Relaxed point defects in InGa3O6 (P-1)

Each is one defect in a periodic cell, named by the atoms that it adds and removes. Nearby atoms may have rearranged, and its site needn't be the most stable one. Unless it was free, the lattice is the bulk crystal's, which may come from another functional.

Al in place of one Ga atom (AlGa23In8O48), relaxed in r2SCAN:
80
Lattice="-1.5567 7.6273 5.7472 7.8811 6.3026 0.0064 -7.8362 4.9696 -5.7348" pbc="T T T"
O -3.177 9.134 -5.334
Ga -3.141 7.179 -4.663
In -6.231 7.196 -4.59
O -1.561 11.518 -4.411
O -6.246 5.106 -4.228
Ga 0.003 10.57 -4.064
Ga -3.074 10.484 -4.046
O -7.97 7.522 -3.452
O -1.686 7.528 -3.452
O -4.544 7.502 -3.352
O -1.707 3.74 -2.313
O -6.397 10.013 -2.315
O -2.963 10.039 -2.272
O -0.097 10.035 -2.31
O 3.321 10.02 -2.268
Al -4.662 7.012 -1.664
Ga 1.622 7.008 -1.663
Ga -1.609 7.081 -1.676
Ga 4.704 7.103 -1.691
Ga -3.052 13.301 -1.657
Ga 0.039 13.381 -1.67
O -0.012 6.157 -1.5
O -4.685 12.451 -1.5
O 1.661 12.493 -1.505
O -3.167 6.087 -1.332
O 3.192 6.057 -1.322
O -1.484 12.35 -1.312
In -0.001 4.071 -1.116
In -4.696 10.361 -1.12
In 1.598 10.393 -1.114
Ga -3.124 4.109 -1.045
Ga -7.811 10.385 -1.04
Ga -1.519 10.388 -1.042
O -4.748 8.279 -0.397
O -1.484 8.428 -0.383
O 4.806 8.435 -0.383
O 0.11 14.726 -0.374
O -0.052 2.019 -0.344
O 1.531 8.326 -0.341
O -3.163 14.617 -0.332
O -1.625 4.173 0.388
O 1.651 4.277 0.361
O -6.311 10.454 0.392
O -0.026 10.469 0.394
O -3.051 10.571 0.354
O 3.239 10.582 0.362
O -1.456 16.875 0.365
Ga 1.599 14.797 1.049
In -3.107 8.513 1.111
Ga 0.011 8.51 1.057
In 3.185 8.53 1.127
Ga 6.3 8.509 1.054
In -1.515 14.819 1.137
O -0.017 6.549 1.332
O -4.714 12.839 1.33
O 1.574 12.84 1.332
O -3.108 6.435 1.516
O 3.178 6.447 1.513
O -1.521 12.734 1.523
Ga -1.524 5.501 1.699
Ga 1.548 5.604 1.675
Ga -6.221 11.793 1.698
Ga 0.063 11.8 1.703
Ga -3.152 11.89 1.677
Ga 3.139 11.897 1.686
O -4.834 8.848 2.264
O -1.413 8.88 2.325
O 1.456 8.862 2.29
O 4.885 8.881 2.328
O 0.184 15.172 2.332
O 3.03 11.348 3.434
O 0.171 11.362 3.479
O 6.458 11.363 3.478
Ga -1.515 8.33 4.076
Ga 1.567 8.422 4.068
O 4.731 13.788 4.24
O 0.051 7.378 4.42
In 4.728 11.702 4.634
Ga 1.615 11.722 4.707
O 1.656 9.759 5.375

Al in place of one Ga atom (AlGa23In8O48, charge +2), loosely relaxed in r2SCAN:
80
Lattice="-1.5567 7.6273 5.7472 7.8811 6.3026 0.0064 -7.8362 4.9696 -5.7348" pbc="T T T"
O -3.156 9.131 -5.344
In -6.225 7.117 -4.69
Ga -3.127 7.163 -4.684
O -1.536 11.549 -4.471
O -6.264 5.078 -4.179
Ga -3.07 10.58 -4.219
Ga -4.654 4.188 -4.002
Ga -0.028 10.57 -3.96
O -7.955 7.542 -3.522
O -4.539 7.568 -3.421
O -1.715 7.601 -3.437
O -1.682 3.702 -2.326
O -6.433 9.739 -2.269
O -0.161 10.026 -2.21
O 3.305 10.072 -2.226
O -2.825 10.492 -2.233
Ga 0.584 14.143 -1.888
Ga -4.553 6.969 -1.674
Ga -1.542 7.053 -1.689
Ga 4.708 7.096 -1.684
O -2.097 11.712 -1.74
Ga -3.223 13.304 -1.702
O 0.033 6.131 -1.569
Ga 1.646 7.028 -1.629
O -4.811 12.408 -1.489
O 1.612 12.622 -1.536
O -3.032 6.021 -1.299
O 3.205 6.064 -1.263
In 0.006 4.061 -1.11
In 1.576 10.491 -1.102
Ga -3.1 4.069 -1.037
In -4.735 10.383 -1.01
Ga -7.864 10.487 -0.881
Al -1.41 10.206 -0.844
O -0.067 2.011 -0.372
O -4.705 8.336 -0.374
O -1.49 8.409 -0.399
O 4.794 8.423 -0.37
O 1.502 8.352 -0.329
O -3.136 14.556 -0.347
O 0.107 14.802 -0.276
O 3.223 10.595 0.35
O -1.619 4.158 0.395
O 1.667 4.24 0.35
O -6.326 10.492 0.431
O -2.983 10.49 0.352
O -0.061 10.49 0.395
O -1.5 16.891 0.431
Ga 6.289 8.53 1.037
Ga 0.037 8.457 1.084
In 3.153 8.537 1.101
Ga 1.594 14.809 1.126
In -3.109 8.457 1.163
In -1.53 14.825 1.193
O -1.529 12.718 1.33
O -4.685 12.824 1.34
O 1.602 12.855 1.347
O 0.017 6.491 1.367
O -3.095 6.395 1.55
O 3.139 6.428 1.612
Ga -1.512 5.465 1.73
Ga 1.547 5.494 1.71
Ga -3.126 11.84 1.667
Ga 0.068 11.84 1.69
Ga 3.145 11.869 1.704
O -1.393 8.835 2.312
O -4.832 8.891 2.289
O 1.452 8.896 2.282
O 4.857 8.886 2.318
O 0.18 15.189 2.367
O 3.036 11.311 3.447
O 6.521 11.325 3.526
O 0.168 11.379 3.456
Ga 1.504 8.449 4.043
Ga -1.556 8.325 4.066
O 4.715 13.756 4.215
O 0.023 7.389 4.433
In 4.742 11.672 4.622
Ga 1.613 11.718 4.686
O 1.677 9.755 5.354
